Relaxed structures from a DFT study of Cr on Cu's site in CuAl2 (I4/mcm)

They can include metastable forms and reference structures, such as a clean host or a free molecule. Learned potentials proposed many of the starting structures, and made any amorphous part.

A periodic cell (Al64CrCu31, net moment 1.8 μB), relaxed in PBEsol:
96
Lattice="11.999 0 0 0 11.999 0 0 0 9.6361" pbc="T T T"
Al 2.04 0.957 0.027
Al 11.042 2.04 0.027
Al 0.957 9.959 0.027
Al 9.959 11.042 0.027
Cr 0 0 1.205
Cu 5.999 0 1.205
Cu 3.028 3.028 1.205
Cu 8.971 3.028 1.205
Cu 0 5.999 1.205
Cu 5.999 5.999 1.205
Cu 3.028 8.971 1.205
Cu 8.971 8.971 1.205
Al 3.972 0.966 2.427
Al 9.959 0.957 2.382
Al 0.957 2.04 2.382
Al 6.956 2.044 2.416
Al 5.05 3.962 2.415
Al 11.033 3.972 2.427
Al 2.044 5.043 2.416
Al 8.037 5.05 2.415
Al 3.962 6.949 2.415
Al 9.955 6.956 2.416
Al 0.966 8.027 2.427
Al 6.949 8.037 2.415
Al 5.043 9.955 2.416
Al 11.042 9.959 2.382
Al 2.04 11.042 2.382
Al 8.027 11.033 2.427
Cu 0 0 3.641
Cu 5.999 0 3.623
Cu 2.996 2.994 3.608
Cu 9.005 2.996 3.608
Cu 0 5.999 3.623
Cu 5.999 5.999 3.618
Cu 2.994 9.003 3.608
Cu 9.003 9.005 3.608
Al 2.053 0.966 4.825
Al 8.056 0.956 4.81
Al 5.056 2.058 4.825
Al 11.033 2.053 4.825
Al 0.956 3.943 4.81
Al 6.959 3.955 4.819
Al 3.955 5.04 4.819
Al 9.941 5.056 4.825
Al 2.058 6.943 4.825
Al 8.044 6.959 4.819
Al 5.04 8.044 4.819
Al 11.043 8.056 4.81
Al 0.966 9.946 4.825
Al 6.943 9.941 4.825
Al 3.943 11.043 4.81
Al 9.946 11.033 4.825
Cu 0 0 6.023
Cu 5.999 0 6.023
Cu 3.006 3.006 6.023
Cu 8.993 3.006 6.023
Cu 0 5.999 6.023
Cu 5.999 5.999 6.023
Cu 3.006 8.993 6.023
Cu 8.993 8.993 6.023
Al 3.943 0.956 7.235
Al 9.946 0.966 7.22
Al 0.966 2.053 7.22
Al 6.943 2.058 7.22
Al 11.043 3.943 7.235
Al 5.04 3.955 7.226
Al 8.044 5.04 7.226
Al 2.058 5.056 7.22
Al 9.941 6.943 7.22
Al 3.955 6.959 7.226
Al 6.959 8.044 7.226
Al 0.956 8.056 7.235
Al 5.056 9.941 7.22
Al 11.033 9.946 7.22
Al 2.053 11.033 7.22
Al 8.056 11.043 7.235
Cu 0 0 8.404
Cu 5.999 0 8.422
Cu 2.994 2.996 8.437
Cu 9.003 2.994 8.437
Cu 0 5.999 8.422
Cu 5.999 5.999 8.427
Cu 2.996 9.005 8.437
Cu 9.005 9.003 8.437
Al 8.027 0.966 9.618
Al 5.043 2.044 9.629
Al 0.966 3.972 9.618
Al 6.949 3.962 9.63
Al 9.955 5.043 9.629
Al 3.962 5.05 9.63
Al 8.037 6.949 9.63
Al 2.044 6.956 9.629
Al 5.05 8.037 9.63
Al 11.033 8.027 9.618
Al 6.956 9.955 9.629
Al 3.972 11.033 9.618

A periodic cell (Al64CrCu31, net moment 2.9 μB), relaxed in r2SCAN:
96
Lattice="12.0007 0 0 0 12.0007 0 0 0 9.6017" pbc="T T T"
Al 2.064 0.975 0.005
Al 11.026 2.064 0.005
Al 0.975 9.936 0.005
Al 9.936 11.026 0.005
Cr 0 0 1.2
Cu 6 0 1.2
Cu 3.031 3.031 1.2
Cu 8.969 3.031 1.2
Cu 0 6 1.2
Cu 6 6 1.2
Cu 3.031 8.969 1.2
Cu 8.969 8.969 1.2
Al 3.973 0.97 2.414
Al 9.936 0.975 2.395
Al 6.959 2.041 2.406
Al 0.975 2.064 2.395
Al 5.055 3.964 2.406
Al 11.031 3.973 2.414
Al 2.041 5.042 2.406
Al 8.037 5.055 2.406
Al 3.964 6.946 2.406
Al 9.96 6.959 2.406
Al 0.97 8.028 2.414
Al 6.946 8.037 2.406
Al 11.026 9.936 2.395
Al 5.042 9.96 2.406
Al 2.064 11.026 2.395
Al 8.028 11.031 2.414
Cu 0 0 3.63
Cu 6 0 3.608
Cu 3.007 2.999 3.599
Cu 9.002 3.007 3.599
Cu 0 6 3.608
Cu 6 6 3.604
Cu 2.999 8.994 3.599
Cu 8.994 9.002 3.599
Al 2.052 0.963 4.806
Al 8.054 0.958 4.796
Al 5.056 2.054 4.808
Al 11.037 2.052 4.806
Al 0.958 3.947 4.796
Al 6.959 3.958 4.802
Al 3.958 5.042 4.802
Al 9.946 5.056 4.808
Al 2.054 6.945 4.808
Al 8.042 6.959 4.802
Al 5.042 8.042 4.802
Al 11.043 8.054 4.796
Al 0.963 9.948 4.806
Al 6.945 9.946 4.808
Al 3.947 11.043 4.796
Al 9.948 11.037 4.806
Cu 0 0 6.001
Cu 6 0 6.001
Cu 3.006 3.006 6.001
Cu 8.995 3.006 6.001
Cu 0 6 6.001
Cu 6 6 6.001
Cu 3.006 8.995 6.001
Cu 8.995 8.995 6.001
Al 3.947 0.958 7.206
Al 9.948 0.963 7.196
Al 0.963 2.052 7.196
Al 6.945 2.054 7.194
Al 11.043 3.947 7.206
Al 5.042 3.958 7.2
Al 8.042 5.042 7.2
Al 2.054 5.056 7.194
Al 9.946 6.945 7.194
Al 3.958 6.959 7.2
Al 6.959 8.042 7.2
Al 0.958 8.054 7.206
Al 5.056 9.946 7.194
Al 11.037 9.948 7.196
Al 2.052 11.037 7.196
Al 8.054 11.043 7.206
Cu 0 0 8.372
Cu 6 0 8.394
Cu 2.999 3.007 8.403
Cu 8.994 2.999 8.403
Cu 0 6 8.394
Cu 6 6 8.398
Cu 3.007 9.002 8.403
Cu 9.002 8.994 8.403
Al 8.028 0.97 9.588
Al 5.042 2.041 9.596
Al 0.97 3.973 9.588
Al 6.946 3.964 9.596
Al 9.96 5.042 9.596
Al 3.964 5.055 9.596
Al 8.037 6.946 9.596
Al 2.041 6.959 9.596
Al 5.055 8.037 9.596
Al 11.031 8.028 9.588
Al 6.959 9.96 9.596
Al 3.973 11.031 9.588

A periodic cell (Al64CrCu31, net moment 2.5 μB), relaxed in RPBE:
96
Lattice="12.2137 0 0 0 12.2137 0 0 0 9.8259" pbc="T T T"
Al 2.088 0.976 0.021
Al 11.238 2.088 0.021
Al 0.976 10.126 0.021
Al 10.126 11.238 0.021
Cr 0 0 1.228
Cu 6.107 0 1.228
Cu 3.084 3.084 1.228
Cu 9.129 3.084 1.228
Cu 0 6.107 1.228
Cu 6.107 6.107 1.228
Cu 3.084 9.129 1.228
Cu 9.129 9.129 1.228
Al 10.126 0.976 2.436
Al 0.976 2.088 2.436
Al 11.238 10.126 2.436
Al 2.088 11.238 2.436
Al 4.035 0.977 2.473
Al 7.076 2.085 2.464
Al 5.149 4.027 2.463
Al 11.237 4.035 2.473
Al 2.085 5.138 2.464
Al 8.186 5.149 2.463
Al 4.027 7.065 2.463
Al 10.129 7.076 2.464
Al 0.977 8.178 2.473
Al 7.065 8.186 2.463
Al 5.138 10.129 2.464
Al 8.178 11.237 2.473
Cu 0 0 3.712
Cu 6.107 0 3.693
Cu 3.052 3.048 3.68
Cu 9.166 3.052 3.68
Cu 0 6.107 3.693
Cu 6.107 6.107 3.689
Cu 3.048 9.161 3.68
Cu 9.161 9.166 3.68
Al 2.096 0.976 4.921
Al 8.204 0.969 4.905
Al 5.152 2.099 4.921
Al 11.238 2.096 4.921
Al 0.969 4.01 4.905
Al 7.078 4.021 4.914
Al 4.021 5.136 4.914
Al 10.115 5.152 4.921
Al 2.099 7.062 4.921
Al 8.193 7.078 4.914
Al 5.136 8.193 4.914
Al 11.245 8.204 4.905
Al 0.976 10.118 4.921
Al 7.062 10.115 4.921
Al 4.01 11.245 4.905
Al 10.118 11.238 4.921
Cu 0 0 6.141
Cu 6.107 0 6.141
Cu 3.06 3.06 6.141
Cu 9.154 3.06 6.141
Cu 0 6.107 6.141
Cu 6.107 6.107 6.141
Cu 3.06 9.154 6.141
Cu 9.154 9.154 6.141
Al 4.01 0.969 7.377
Al 10.118 0.976 7.361
Al 0.976 2.096 7.361
Al 7.062 2.099 7.362
Al 5.136 4.021 7.369
Al 11.245 4.01 7.377
Al 8.193 5.136 7.369
Al 2.099 5.152 7.362
Al 4.021 7.078 7.369
Al 10.115 7.062 7.362
Al 0.969 8.204 7.377
Al 7.078 8.193 7.369
Al 5.152 10.115 7.362
Al 11.238 10.118 7.361
Al 2.096 11.238 7.361
Al 8.204 11.245 7.377
Cu 0 0 8.57
Cu 6.107 0 8.589
Cu 9.161 3.048 8.602
Cu 3.048 3.052 8.602
Cu 0 6.107 8.589
Cu 6.107 6.107 8.593
Cu 3.052 9.166 8.602
Cu 9.166 9.161 8.602
Al 8.178 0.977 9.809
Al 5.138 2.085 9.818
Al 0.977 4.035 9.809
Al 7.065 4.027 9.819
Al 4.027 5.149 9.819
Al 10.129 5.138 9.818
Al 2.085 7.076 9.818
Al 8.186 7.065 9.819
Al 5.149 8.186 9.819
Al 11.237 8.178 9.809
Al 7.076 10.129 9.818
Al 4.035 11.237 9.809
